Relaxed structures from a DFT study of P at the Σ17 (530)[001] symmetric tilt grain boundary in bcc Mo

They can include metastable forms and reference structures, such as a clean host or a free molecule. Learned potentials proposed many of the starting structures, and made any amorphous part.

A periodic cell (144 Mo and 1 P atoms), relaxed in r2SCAN with the first 24 atoms held:
145
Lattice="9.4523 0 0 4.7262 9.186 0 0 0 26.3686" pbc="T T T"
Mo 3.284 4.9 0.523
Mo 6.435 4.9 0.523
Mo 9.585 4.9 0.523
Mo 4.811 7.105 0.649
Mo 7.962 7.105 0.649
Mo 11.112 7.105 0.649
Mo 2.116 0.154 1.606
Mo 5.267 0.154 1.606
Mo 8.418 0.154 1.606
Mo 3.649 2.293 1.946
Mo 6.8 2.293 1.946
Mo 9.951 2.293 1.946
Mo 6.012 6.886 24.422
Mo 9.163 6.886 24.422
Mo 12.314 6.886 24.422
Mo 4.479 4.747 24.763
Mo 7.63 4.747 24.763
Mo 10.781 4.747 24.763
Mo 2.448 2.512 25.72
Mo 5.598 2.512 25.72
Mo 8.749 2.512 25.72
Mo 0.921 0.307 25.845
Mo 4.072 0.307 25.845
Mo 7.223 0.307 25.845
Mo 5.06 4.431 2.569
Mo 8.211 4.43 2.571
Mo 11.361 4.43 2.57
Mo 3.5 6.625 3.026
Mo 6.652 6.623 3.026
Mo 9.802 6.625 3.027
Mo 5.164 8.739 3.628
Mo 8.316 8.737 3.625
Mo 11.466 8.739 3.628
Mo 2.016 1.754 4.161
Mo 5.17 1.755 4.16
Mo 8.317 1.754 4.162
Mo 3.568 3.897 4.683
Mo 6.72 3.895 4.686
Mo 9.869 3.898 4.681
Mo 5.145 6.052 5.21
Mo 8.293 6.054 5.213
Mo 11.445 6.056 5.212
Mo 6.734 8.197 5.758
Mo 9.885 8.204 5.767
Mo 13.036 8.205 5.766
Mo 3.592 1.174 6.277
Mo 6.742 1.179 6.292
Mo 9.89 1.18 6.288
Mo 2.013 3.348 6.834
Mo 5.167 3.342 6.845
Mo 8.306 3.341 6.848
Mo 3.589 5.505 7.365
Mo 6.739 5.495 7.374
Mo 9.889 5.501 7.371
Mo 5.183 7.641 7.904
Mo 8.335 7.642 7.913
Mo 11.487 7.651 7.916
Mo 2.048 0.613 8.409
Mo 5.198 0.623 8.456
Mo 8.336 0.624 8.454
Mo 3.616 2.774 8.934
Mo 6.742 2.755 9.005
Mo 9.878 2.769 8.963
Mo 5.145 4.969 9.52
Mo 8.292 4.967 9.52
Mo 11.449 4.985 9.493
Mo 3.655 7.075 10.115
Mo 6.813 7.064 10.112
Mo 9.971 7.073 10.124
Mo 0.555 0.014 10.508
Mo 3.721 0.043 10.539
Mo 6.854 0.069 10.574
Mo 2.077 2.267 10.979
Mo 8.293 2.227 11.222
Mo 5.066 2.219 11.263
Mo 3.442 4.415 11.545
Mo 9.735 4.425 11.54
Mo 6.575 4.358 11.559
Mo 5.48 6.592 12.599
Mo 8.638 6.612 12.59
Mo 11.767 6.633 12.607
Mo 7.091 8.749 12.635
P 0.785 1.403 12.66
Mo 13.344 8.762 12.659
Mo 10.207 8.863 12.651
Mo 4.459 4.279 13.745
Mo 10.752 4.325 13.738
Mo 7.598 4.333 13.76
Mo 5.963 2.13 14.006
Mo 2.742 2.138 14.108
Mo 8.917 2.162 14.356
Mo 8.865 9.118 14.745
Mo 5.713 9.083 14.785
Mo 12.001 9.102 14.77
Mo 4.186 6.947 15.164
Mo 10.486 6.945 15.152
Mo 7.344 6.952 15.169
Mo 2.724 4.829 15.786
Mo 5.875 4.828 15.791
Mo 9.026 4.845 15.822
Mo 4.279 2.611 16.29
Mo 10.593 2.627 16.34
Mo 7.392 2.628 16.378
Mo 5.809 0.469 16.849
Mo 2.667 0.469 16.854
Mo 8.959 0.456 16.896
Mo 5.823 7.484 17.381
Mo 8.972 7.492 17.379
Mo 12.126 7.482 17.378
Mo 4.272 5.329 17.915
Mo 7.422 5.338 17.926
Mo 10.576 5.333 17.919
Mo 2.709 3.16 18.461
Mo 5.846 3.161 18.466
Mo 9.002 3.166 18.475
Mo 1.122 0.994 19.01
Mo 4.27 0.993 19.007
Mo 7.42 0.986 19.023
Mo 4.278 8.011 19.537
Mo 7.427 8.018 19.529
Mo 10.579 8.018 19.527
Mo 5.866 5.858 20.077
Mo 9.018 5.861 20.078
Mo 12.17 5.859 20.075
Mo 4.293 3.682 20.603
Mo 7.444 3.683 20.608
Mo 10.598 3.684 20.609
Mo 2.714 1.52 21.162
Mo 5.86 1.522 21.165
Mo 9.014 1.522 21.164
Mo 5.87 8.544 21.692
Mo 9.021 8.544 21.69
Mo 12.17 8.543 21.695
Mo 4.332 6.391 22.21
Mo 7.483 6.393 22.21
Mo 10.633 6.393 22.21
Mo 2.766 4.19 22.731
Mo 5.918 4.189 22.734
Mo 9.07 4.189 22.733
Mo 1.099 2.064 23.347
Mo 4.249 2.063 23.342
Mo 7.399 2.064 23.346
Mo 7.398 9.049 23.801
Mo 10.549 9.048 23.801
Mo 13.7 9.049 23.801

A periodic cell (144 Mo and 1 P atoms), relaxed in r2SCAN with the first 24 atoms held:
145
Lattice="9.4523 0 0 4.7262 9.186 0 0 0 26.3686" pbc="T T T"
Mo 3.284 4.9 0.523
Mo 6.435 4.9 0.523
Mo 9.585 4.9 0.523
Mo 4.811 7.105 0.649
Mo 7.962 7.105 0.649
Mo 11.112 7.105 0.649
Mo 2.116 0.154 1.606
Mo 5.267 0.154 1.606
Mo 8.418 0.154 1.606
Mo 3.649 2.293 1.946
Mo 6.8 2.293 1.946
Mo 9.951 2.293 1.946
Mo 6.012 6.886 24.422
Mo 9.163 6.886 24.422
Mo 12.314 6.886 24.422
Mo 4.479 4.747 24.763
Mo 7.63 4.747 24.763
Mo 10.781 4.747 24.763
Mo 2.448 2.512 25.72
Mo 5.598 2.512 25.72
Mo 8.749 2.512 25.72
Mo 0.921 0.307 25.845
Mo 4.072 0.307 25.845
Mo 7.223 0.307 25.845
Mo 5.037 4.425 2.571
Mo 8.187 4.423 2.566
Mo 11.339 4.426 2.57
Mo 3.467 6.618 3.026
Mo 6.615 6.619 3.024
Mo 9.768 6.619 3.024
Mo 5.126 8.728 3.632
Mo 8.277 8.731 3.63
Mo 11.431 8.728 3.629
Mo 1.964 1.744 4.164
Mo 5.115 1.745 4.166
Mo 8.267 1.742 4.165
Mo 3.51 3.885 4.69
Mo 6.659 3.883 4.685
Mo 9.812 3.877 4.678
Mo 5.074 6.037 5.217
Mo 8.223 6.031 5.203
Mo 11.378 6.038 5.216
Mo 6.654 8.186 5.762
Mo 9.811 8.189 5.759
Mo 12.963 8.181 5.771
Mo 3.504 1.169 6.294
Mo 6.655 1.163 6.294
Mo 9.808 1.157 6.296
Mo 1.914 3.314 6.848
Mo 8.212 3.314 6.845
Mo 5.057 3.323 6.857
Mo 9.777 5.459 7.339
Mo 3.482 5.472 7.389
Mo 6.623 5.473 7.373
Mo 5.059 7.602 7.934
Mo 8.198 7.62 7.868
Mo 11.382 7.621 7.903
Mo 5.073 0.621 8.432
Mo 8.23 0.605 8.448
Mo 1.923 0.606 8.452
Mo 3.456 2.729 9.03
Mo 6.595 2.743 9.001
Mo 9.756 2.72 8.995
Mo 4.996 4.927 9.547
Mo 8.128 4.907 9.485
Mo 11.296 4.889 9.481
Mo 9.754 7.067 9.94
Mo 6.696 7.043 10.129
Mo 12.947 7.059 10.198
Mo 0.45 0.002 10.534
Mo 3.59 0.024 10.502
Mo 6.746 0.105 10.493
Mo 1.756 2.17 11.295
Mo 8.058 2.183 11.257
Mo 4.886 2.147 11.356
Mo 3.284 4.341 11.581
Mo 6.448 4.332 11.581
Mo 9.527 4.269 11.562
P 10.934 6.202 11.777
Mo 8.463 6.684 12.567
Mo 10.421 8.559 12.61
Mo 7.144 8.957 12.648
Mo 5.701 6.626 12.701
Mo 13.409 9.016 12.696
Mo 12.518 6.623 13.348
Mo 4.613 4.294 13.72
Mo 7.707 4.312 13.714
Mo 10.898 4.366 13.716
Mo 6.139 2.107 13.973
Mo 2.974 2.219 14.016
Mo 9.291 2.189 14.029
Mo 9.061 9.154 14.663
Mo 5.891 9.182 14.782
Mo 12.194 9.159 14.833
Mo 7.515 6.989 15.15
Mo 10.667 6.981 15.269
Mo 4.47 6.998 15.361
Mo 2.896 4.826 15.827
Mo 6.039 4.818 15.789
Mo 9.182 4.844 15.77
Mo 4.447 2.637 16.278
Mo 7.596 2.64 16.279
Mo 10.749 2.662 16.284
Mo 2.833 0.508 16.822
Mo 5.954 0.504 16.853
Mo 9.125 0.52 16.877
Mo 5.982 7.513 17.409
Mo 9.111 7.512 17.373
Mo 12.265 7.506 17.421
Mo 4.409 5.33 17.947
Mo 7.561 5.343 17.915
Mo 10.703 5.34 17.927
Mo 5.979 3.172 18.449
Mo 9.129 3.185 18.45
Mo 2.827 3.168 18.459
Mo 1.239 1.021 19
Mo 4.383 1.016 19
Mo 7.534 1.019 19.005
Mo 4.388 8.037 19.542
Mo 7.538 8.036 19.519
Mo 10.679 8.034 19.533
Mo 5.963 5.864 20.085
Mo 9.11 5.868 20.078
Mo 12.261 5.865 20.083
Mo 4.376 3.689 20.609
Mo 7.526 3.696 20.604
Mo 10.676 3.694 20.607
Mo 2.79 1.53 21.153
Mo 5.94 1.533 21.154
Mo 9.091 1.537 21.158
Mo 5.934 8.556 21.686
Mo 9.085 8.555 21.688
Mo 12.234 8.554 21.69
Mo 4.388 6.399 22.214
Mo 7.539 6.402 22.208
Mo 10.688 6.402 22.214
Mo 2.808 4.192 22.734
Mo 5.961 4.192 22.734
Mo 9.11 4.195 22.734
Mo 1.137 2.066 23.344
Mo 4.288 2.066 23.346
Mo 7.44 2.066 23.343
Mo 7.425 9.052 23.796
Mo 10.576 9.054 23.795
Mo 13.726 9.052 23.798

A periodic cell (143 Mo and 1 P atoms), relaxed in r2SCAN with the first 24 atoms held:
144
Lattice="9.4523 0 0 4.7262 9.186 0 0 0 26.3686" pbc="T T T"
Mo 3.284 4.9 0.523
Mo 6.435 4.9 0.523
Mo 9.585 4.9 0.523
Mo 4.811 7.105 0.649
Mo 7.962 7.105 0.649
Mo 11.112 7.105 0.649
Mo 2.116 0.154 1.606
Mo 5.267 0.154 1.606
Mo 8.418 0.154 1.606
Mo 3.649 2.293 1.946
Mo 6.8 2.293 1.946
Mo 9.951 2.293 1.946
Mo 6.012 6.886 24.422
Mo 9.163 6.886 24.422
Mo 12.314 6.886 24.422
Mo 4.479 4.747 24.763
Mo 7.63 4.747 24.763
Mo 10.781 4.747 24.763
Mo 2.448 2.512 25.72
Mo 5.598 2.512 25.72
Mo 8.749 2.512 25.72
Mo 0.921 0.307 25.845
Mo 4.072 0.307 25.845
Mo 7.223 0.307 25.845
Mo 5.054 4.442 2.58
Mo 8.205 4.444 2.586
Mo 11.356 4.445 2.586
Mo 3.491 6.639 3.047
Mo 6.641 6.639 3.046
Mo 9.792 6.64 3.047
Mo 5.154 8.763 3.65
Mo 8.306 8.759 3.649
Mo 11.457 8.762 3.65
Mo 2.001 1.773 4.181
Mo 5.153 1.771 4.183
Mo 8.305 1.774 4.186
Mo 3.553 3.915 4.706
Mo 6.707 3.918 4.709
Mo 9.856 3.916 4.703
Mo 5.13 6.081 5.235
Mo 8.279 6.081 5.243
Mo 11.432 6.083 5.242
Mo 6.714 8.232 5.799
Mo 9.866 8.231 5.799
Mo 13.017 8.236 5.803
Mo 3.571 1.206 6.323
Mo 6.719 1.213 6.331
Mo 9.87 1.222 6.34
Mo 1.987 3.369 6.872
Mo 5.139 3.367 6.876
Mo 8.285 3.377 6.885
Mo 3.577 5.537 7.386
Mo 6.711 5.537 7.401
Mo 9.867 5.532 7.392
Mo 5.156 7.692 7.958
Mo 8.306 7.68 7.964
Mo 11.463 7.697 7.966
Mo 2.004 0.658 8.496
Mo 5.159 0.655 8.507
Mo 8.304 0.673 8.504
Mo 3.556 2.797 9.008
Mo 6.706 2.812 9.037
Mo 9.853 2.826 9.054
Mo 5.127 5.011 9.526
Mo 11.444 5.006 9.502
Mo 8.287 4.998 9.574
Mo 6.79 7.116 10.169
Mo 9.959 7.117 10.154
Mo 13.095 7.145 10.157
Mo 0.499 0.133 10.62
Mo 3.647 0.122 10.605
Mo 6.802 0.17 10.637
Mo 1.863 2.3 11.257
Mo 5.008 2.277 11.262
Mo 8.236 2.359 11.283
P 9.843 4.508 11.375
Mo 3.418 4.444 11.561
Mo 6.504 4.416 11.594
Mo 8.665 6.51 12.523
Mo 5.47 6.679 12.575
Mo 11.786 6.663 12.564
Mo 10.104 8.816 12.66
Mo 6.983 8.864 12.666
Mo 13.277 8.875 12.667
Mo 10.691 4.228 13.574
Mo 4.52 4.288 13.708
Mo 7.636 4.274 13.724
Mo 6.128 2.049 13.805
Mo 2.974 2.106 13.818
Mo 9.23 2.028 13.994
Mo 5.748 9.023 14.783
Mo 8.877 9.04 14.776
Mo 12.033 9.027 14.779
Mo 4.194 6.889 15.131
Mo 7.362 6.894 15.125
Mo 10.496 6.866 15.101
Mo 2.745 4.74 15.688
Mo 5.921 4.741 15.747
Mo 9.071 4.746 15.74
Mo 7.486 2.547 16.239
Mo 4.333 2.558 16.21
Mo 10.647 2.562 16.212
Mo 2.694 0.426 16.821
Mo 5.838 0.422 16.808
Mo 8.993 0.422 16.828
Mo 5.849 7.409 17.349
Mo 9 7.411 17.348
Mo 12.15 7.41 17.347
Mo 4.291 5.272 17.869
Mo 7.449 5.269 17.874
Mo 10.599 5.267 17.856
Mo 2.726 3.114 18.402
Mo 5.876 3.106 18.408
Mo 9.029 3.108 18.41
Mo 1.146 0.952 18.964
Mo 4.296 0.953 18.967
Mo 7.445 0.95 18.97
Mo 4.299 7.973 19.495
Mo 7.449 7.973 19.493
Mo 10.601 7.972 19.489
Mo 5.883 5.812 20.043
Mo 9.036 5.812 20.045
Mo 12.187 5.812 20.042
Mo 4.31 3.646 20.57
Mo 7.461 3.649 20.573
Mo 10.613 3.649 20.57
Mo 2.729 1.495 21.126
Mo 5.88 1.493 21.126
Mo 9.031 1.494 21.125
Mo 5.885 8.516 21.666
Mo 9.036 8.517 21.665
Mo 12.186 8.516 21.666
Mo 4.342 6.37 22.188
Mo 7.493 6.371 22.191
Mo 10.643 6.371 22.189
Mo 2.774 4.171 22.716
Mo 5.925 4.171 22.717
Mo 9.076 4.171 22.718
Mo 1.11 2.049 23.325
Mo 4.26 2.05 23.325
Mo 7.412 2.05 23.325
Mo 7.408 9.041 23.784
Mo 10.558 9.04 23.785
Mo 13.709 9.04 23.784

A periodic cell (143 Mo and 1 P atoms), relaxed in r2SCAN with the first 24 atoms held:
144
Lattice="9.4523 0 0 4.7262 9.186 0 0 0 26.3686" pbc="T T T"
Mo 3.284 4.9 0.523
Mo 6.435 4.9 0.523
Mo 9.585 4.9 0.523
Mo 4.811 7.105 0.649
Mo 7.962 7.105 0.649
Mo 11.112 7.105 0.649
Mo 2.116 0.154 1.606
Mo 5.267 0.154 1.606
Mo 8.418 0.154 1.606
Mo 3.649 2.293 1.946
Mo 6.8 2.293 1.946
Mo 9.951 2.293 1.946
Mo 6.012 6.886 24.422
Mo 9.163 6.886 24.422
Mo 12.314 6.886 24.422
Mo 4.479 4.747 24.763
Mo 7.63 4.747 24.763
Mo 10.781 4.747 24.763
Mo 2.448 2.512 25.72
Mo 5.598 2.512 25.72
Mo 8.749 2.512 25.72
Mo 0.921 0.307 25.845
Mo 4.072 0.307 25.845
Mo 7.223 0.307 25.845
Mo 5.047 4.443 2.585
Mo 8.198 4.441 2.586
Mo 11.349 4.445 2.586
Mo 3.481 6.636 3.049
Mo 6.633 6.637 3.05
Mo 9.783 6.637 3.046
Mo 5.144 8.752 3.647
Mo 8.295 8.755 3.651
Mo 11.445 8.755 3.651
Mo 1.989 1.768 4.182
Mo 5.139 1.768 4.183
Mo 8.291 1.768 4.184
Mo 3.538 3.91 4.707
Mo 6.688 3.911 4.707
Mo 9.839 3.915 4.708
Mo 5.109 6.072 5.244
Mo 8.26 6.075 5.244
Mo 11.41 6.075 5.25
Mo 6.693 8.229 5.805
Mo 9.846 8.227 5.802
Mo 12.993 8.223 5.8
Mo 3.544 1.201 6.328
Mo 6.693 1.202 6.33
Mo 9.84 1.204 6.318
Mo 1.958 3.359 6.883
Mo 5.108 3.357 6.882
Mo 8.26 3.367 6.879
Mo 3.537 5.525 7.406
Mo 6.688 5.523 7.406
Mo 9.839 5.534 7.415
Mo 5.121 7.678 7.957
Mo 8.272 7.676 7.96
Mo 11.427 7.687 7.972
Mo 5.116 0.642 8.518
Mo 1.974 0.652 8.515
Mo 8.275 0.659 8.483
Mo 3.515 2.79 9.026
Mo 6.66 2.781 9.033
Mo 9.815 2.797 9.023
Mo 5.085 4.987 9.549
Mo 8.237 4.995 9.546
Mo 11.388 4.997 9.549
Mo 13.055 7.118 10.148
Mo 6.748 7.11 10.16
Mo 9.899 7.129 10.185
Mo 0.44 0.124 10.595
Mo 3.611 0.1 10.624
Mo 6.733 0.116 10.685
Mo 1.837 2.284 11.262
Mo 4.983 2.253 11.29
Mo 8.152 2.28 11.251
Mo 3.398 4.401 11.58
Mo 6.535 4.42 11.573
Mo 9.68 4.436 11.592
Mo 5.45 6.635 12.588
Mo 11.777 6.614 12.552
Mo 8.616 6.723 12.586
Mo 6.871 8.887 12.628
P 10.341 8.637 12.716
Mo 13.298 8.875 12.675
Mo 4.581 4.264 13.72
Mo 7.731 4.283 13.701
Mo 10.885 4.269 13.71
Mo 6.172 2.059 13.823
Mo 2.985 2.096 13.894
Mo 9.334 2.097 13.857
Mo 8.977 9.074 14.612
Mo 12.089 9.023 14.793
Mo 5.773 9.054 14.792
Mo 4.261 6.887 15.131
Mo 7.417 6.934 15.097
Mo 10.558 6.885 15.128
Mo 5.985 4.757 15.748
Mo 2.828 4.753 15.765
Mo 9.123 4.752 15.759
Mo 4.394 2.547 16.216
Mo 7.533 2.55 16.204
Mo 10.687 2.554 16.233
Mo 2.747 0.432 16.796
Mo 5.874 0.425 16.798
Mo 9.036 0.433 16.818
Mo 5.899 7.424 17.348
Mo 9.037 7.444 17.32
Mo 12.197 7.419 17.357
Mo 4.348 5.272 17.875
Mo 7.497 5.28 17.865
Mo 10.645 5.282 17.872
Mo 2.773 3.113 18.413
Mo 5.924 3.109 18.406
Mo 9.072 3.112 18.411
Mo 1.192 0.958 18.965
Mo 4.339 0.957 18.954
Mo 7.487 0.958 18.962
Mo 4.336 7.981 19.488
Mo 7.489 7.981 19.484
Mo 10.634 7.98 19.486
Mo 5.92 5.816 20.045
Mo 9.069 5.822 20.038
Mo 12.22 5.818 20.048
Mo 4.342 3.65 20.571
Mo 7.492 3.654 20.57
Mo 10.643 3.652 20.572
Mo 2.754 1.497 21.123
Mo 5.905 1.496 21.123
Mo 9.055 1.496 21.127
Mo 5.908 8.52 21.662
Mo 9.058 8.519 21.662
Mo 12.207 8.52 21.662
Mo 4.361 6.372 22.187
Mo 7.513 6.373 22.187
Mo 10.662 6.373 22.187
Mo 2.79 4.171 22.719
Mo 5.941 4.171 22.719
Mo 9.091 4.174 22.717
Mo 1.124 2.05 23.324
Mo 4.276 2.05 23.323
Mo 7.428 2.05 23.324
Mo 7.417 9.041 23.78
Mo 10.568 9.042 23.782
Mo 13.719 9.04 23.784

A periodic cell (144 Mo and 1 P atoms), relaxed in r2SCAN with the first 24 atoms held:
145
Lattice="9.4523 0 0 4.7262 9.186 0 0 0 26.3686" pbc="T T T"
Mo 3.284 4.9 0.523
Mo 6.435 4.9 0.523
Mo 9.585 4.9 0.523
Mo 4.811 7.105 0.649
Mo 7.962 7.105 0.649
Mo 11.112 7.105 0.649
Mo 2.116 0.154 1.606
Mo 5.267 0.154 1.606
Mo 8.418 0.154 1.606
Mo 3.649 2.293 1.946
Mo 6.8 2.293 1.946
Mo 9.951 2.293 1.946
Mo 6.012 6.886 24.422
Mo 9.163 6.886 24.422
Mo 12.314 6.886 24.422
Mo 4.479 4.747 24.763
Mo 7.63 4.747 24.763
Mo 10.781 4.747 24.763
Mo 2.448 2.512 25.72
Mo 5.598 2.512 25.72
Mo 8.749 2.512 25.72
Mo 0.921 0.307 25.845
Mo 4.072 0.307 25.845
Mo 7.223 0.307 25.845
Mo 5.067 4.401 2.57
Mo 8.219 4.401 2.575
Mo 11.367 4.402 2.571
Mo 3.514 6.596 3.028
Mo 6.663 6.594 3.025
Mo 9.815 6.593 3.026
Mo 5.168 8.703 3.63
Mo 8.318 8.692 3.618
Mo 11.471 8.698 3.625
Mo 2.017 1.707 4.172
Mo 5.174 1.703 4.167
Mo 8.324 1.706 4.177
Mo 3.575 3.842 4.683
Mo 6.73 3.84 4.689
Mo 9.874 3.836 4.695
Mo 5.147 5.992 5.212
Mo 8.299 5.983 5.216
Mo 11.451 5.988 5.213
Mo 6.741 8.124 5.764
Mo 9.893 8.123 5.764
Mo 13.048 8.137 5.776
Mo 3.605 1.094 6.264
Mo 6.758 1.104 6.298
Mo 9.898 1.11 6.317
Mo 2.006 3.254 6.845
Mo 5.185 3.263 6.825
Mo 8.328 3.238 6.878
Mo 3.596 5.415 7.364
Mo 6.74 5.402 7.381
Mo 9.889 5.4 7.382
Mo 5.188 7.53 7.92
Mo 8.346 7.52 7.898
Mo 11.504 7.536 7.902
Mo 2.077 0.497 8.406
Mo 5.242 0.514 8.415
Mo 8.37 0.541 8.483
Mo 3.646 2.673 8.872
Mo 6.708 2.64 9.042
Mo 9.903 2.655 9.141
Mo 5.084 4.84 9.515
Mo 8.224 4.814 9.505
Mo 11.392 4.889 9.468
Mo 6.818 6.935 10.14
Mo 9.993 6.918 10.147
Mo 3.679 6.929 10.177
Mo 8.551 8.997 10.491
Mo 5.325 9.079 10.491
Mo 11.608 9.052 10.507
P 2.452 1.758 10.692
Mo 4.979 2.16 11.381
Mo 7.771 2.083 11.568
Mo 3.076 4.057 11.557
Mo 6.412 4.386 11.603
Mo 9.545 4.456 11.604
Mo 10.344 2.01 12.312
Mo 13.444 8.848 12.637
Mo 7.157 8.896 12.631
Mo 10.339 8.901 12.642
Mo 5.568 6.718 12.734
Mo 11.874 6.635 12.81
Mo 8.707 6.705 12.824
Mo 4.355 4.402 13.654
Mo 7.527 4.439 13.764
Mo 10.658 4.461 13.78
Mo 5.883 2.268 14.065
Mo 2.74 2.265 14.22
Mo 8.913 2.255 14.325
Mo 1.01 0.07 14.739
Mo 4.172 0.084 14.716
Mo 7.316 0.07 14.725
Mo 4.191 7.076 15.168
Mo 7.334 7.1 15.169
Mo 10.49 7.092 15.172
Mo 5.837 4.945 15.761
Mo 2.712 4.951 15.793
Mo 8.998 4.96 15.823
Mo 4.277 2.742 16.312
Mo 7.403 2.741 16.358
Mo 10.581 2.742 16.353
Mo 5.82 0.571 16.848
Mo 2.673 0.567 16.856
Mo 8.973 0.556 16.877
Mo 5.828 7.586 17.373
Mo 8.976 7.599 17.371
Mo 12.13 7.59 17.369
Mo 4.271 5.429 17.917
Mo 7.415 5.436 17.92
Mo 10.573 5.431 17.925
Mo 2.705 3.248 18.464
Mo 5.844 3.249 18.457
Mo 8.997 3.248 18.476
Mo 1.12 1.072 19.01
Mo 4.271 1.074 19.008
Mo 7.419 1.069 19.017
Mo 4.278 8.089 19.535
Mo 7.428 8.092 19.531
Mo 10.579 8.094 19.53
Mo 5.863 5.924 20.074
Mo 9.015 5.93 20.076
Mo 12.167 5.927 20.072
Mo 4.292 3.747 20.604
Mo 7.445 3.747 20.604
Mo 10.596 3.746 20.608
Mo 2.712 1.576 21.164
Mo 5.86 1.578 21.162
Mo 9.012 1.576 21.166
Mo 5.869 8.593 21.691
Mo 9.019 8.594 21.69
Mo 12.168 8.591 21.691
Mo 4.335 6.436 22.213
Mo 7.486 6.435 22.211
Mo 10.636 6.436 22.213
Mo 2.767 4.227 22.726
Mo 5.918 4.226 22.728
Mo 9.069 4.226 22.727
Mo 1.095 2.091 23.345
Mo 4.245 2.091 23.342
Mo 7.396 2.092 23.342
Mo 7.395 9.073 23.8
Mo 10.546 9.075 23.799
Mo 13.697 9.074 23.8

A periodic cell (143 Mo and 1 P atoms), relaxed in r2SCAN with the first 24 atoms held:
144
Lattice="9.4523 0 0 4.7262 9.186 0 0 0 26.3686" pbc="T T T"
Mo 3.284 4.9 0.523
Mo 6.435 4.9 0.523
Mo 9.585 4.9 0.523
Mo 4.811 7.105 0.649
Mo 7.962 7.105 0.649
Mo 11.112 7.105 0.649
Mo 2.116 0.154 1.606
Mo 5.267 0.154 1.606
Mo 8.418 0.154 1.606
Mo 3.649 2.293 1.946
Mo 6.8 2.293 1.946
Mo 9.951 2.293 1.946
Mo 6.012 6.886 24.422
Mo 9.163 6.886 24.422
Mo 12.314 6.886 24.422
Mo 4.479 4.747 24.763
Mo 7.63 4.747 24.763
Mo 10.781 4.747 24.763
Mo 2.448 2.512 25.72
Mo 5.598 2.512 25.72
Mo 8.749 2.512 25.72
Mo 0.921 0.307 25.845
Mo 4.072 0.307 25.845
Mo 7.223 0.307 25.845
Mo 5.044 4.431 2.586
Mo 8.194 4.428 2.585
Mo 11.345 4.425 2.585
Mo 3.48 6.615 3.046
Mo 9.779 6.614 3.046
Mo 6.627 6.617 3.052
Mo 5.135 8.723 3.641
Mo 8.283 8.727 3.646
Mo 11.438 8.724 3.643
Mo 1.977 1.738 4.185
Mo 5.127 1.741 4.179
Mo 8.277 1.741 4.183
Mo 3.523 3.874 4.712
Mo 6.674 3.879 4.713
Mo 9.825 3.874 4.712
Mo 8.243 6.029 5.246
Mo 11.391 6.023 5.24
Mo 5.092 6.039 5.26
Mo 6.674 8.18 5.802
Mo 9.822 8.171 5.791
Mo 12.976 8.175 5.788
Mo 3.526 1.154 6.32
Mo 6.658 1.161 6.3
Mo 9.824 1.154 6.309
Mo 1.938 3.301 6.891
Mo 5.084 3.31 6.887
Mo 8.231 3.317 6.89
Mo 9.808 5.445 7.422
Mo 3.51 5.451 7.413
Mo 6.66 5.466 7.423
Mo 11.398 7.586 7.92
Mo 5.104 7.614 7.976
Mo 8.249 7.595 7.951
Mo 8.226 0.606 8.426
Mo 1.947 0.587 8.495
Mo 5.095 0.6 8.457
Mo 6.618 2.728 9.046
Mo 3.47 2.702 9.076
Mo 9.756 2.703 9.062
Mo 5.038 4.907 9.566
Mo 8.181 4.944 9.573
Mo 11.34 4.895 9.554
Mo 9.917 7.02 10.151
Mo 13.054 7.036 10.157
Mo 6.685 7.095 10.2
P 0.334 0.11 10.278
Mo 6.783 0 10.503
Mo 8.425 9.157 10.539
Mo 1.652 1.997 11.414
Mo 8.025 2.144 11.357
Mo 4.874 2.171 11.369
Mo 3.306 4.344 11.599
Mo 6.477 4.332 11.589
Mo 9.633 4.31 11.59
Mo 13.748 8.799 12.469
Mo 8.737 6.599 12.595
Mo 11.879 6.673 12.595
Mo 10.375 8.855 12.642
Mo 7.288 8.842 12.669
Mo 5.654 6.54 12.885
Mo 4.515 4.297 13.721
Mo 7.687 4.318 13.715
Mo 10.846 4.334 13.719
Mo 2.913 2.184 14.029
Mo 6.082 2.18 14.02
Mo 9.229 2.166 13.997
Mo 12.206 9.176 14.614
Mo 5.875 9.183 14.701
Mo 9.024 9.164 14.705
Mo 4.298 7.009 15.118
Mo 10.619 7.002 15.114
Mo 7.457 6.988 15.151
Mo 9.139 4.854 15.748
Mo 2.831 4.856 15.768
Mo 5.982 4.858 15.761
Mo 4.404 2.64 16.268
Mo 7.55 2.649 16.262
Mo 10.701 2.65 16.267
Mo 2.79 0.502 16.809
Mo 5.953 0.504 16.79
Mo 9.09 0.503 16.782
Mo 5.934 7.519 17.335
Mo 9.088 7.517 17.333
Mo 12.237 7.528 17.323
Mo 4.37 5.358 17.879
Mo 7.523 5.356 17.885
Mo 10.669 5.359 17.882
Mo 2.793 3.182 18.424
Mo 5.944 3.181 18.42
Mo 9.094 3.182 18.417
Mo 1.205 1.018 18.968
Mo 4.36 1.016 18.967
Mo 7.507 1.017 18.963
Mo 4.354 8.041 19.49
Mo 7.508 8.04 19.494
Mo 10.659 8.04 19.487
Mo 5.936 5.877 20.045
Mo 9.086 5.876 20.047
Mo 12.237 5.878 20.045
Mo 4.355 3.701 20.577
Mo 7.507 3.7 20.578
Mo 10.657 3.701 20.578
Mo 2.77 1.538 21.134
Mo 5.92 1.538 21.13
Mo 9.072 1.539 21.131
Mo 5.918 8.559 21.665
Mo 9.07 8.559 21.665
Mo 12.22 8.559 21.663
Mo 4.373 6.406 22.193
Mo 7.524 6.405 22.192
Mo 10.676 6.407 22.191
Mo 2.797 4.202 22.716
Mo 5.947 4.201 22.716
Mo 9.099 4.201 22.718
Mo 1.128 2.071 23.325
Mo 4.277 2.071 23.326
Mo 7.428 2.07 23.326
Mo 7.418 9.058 23.784
Mo 10.57 9.059 23.783
Mo 13.721 9.059 23.784
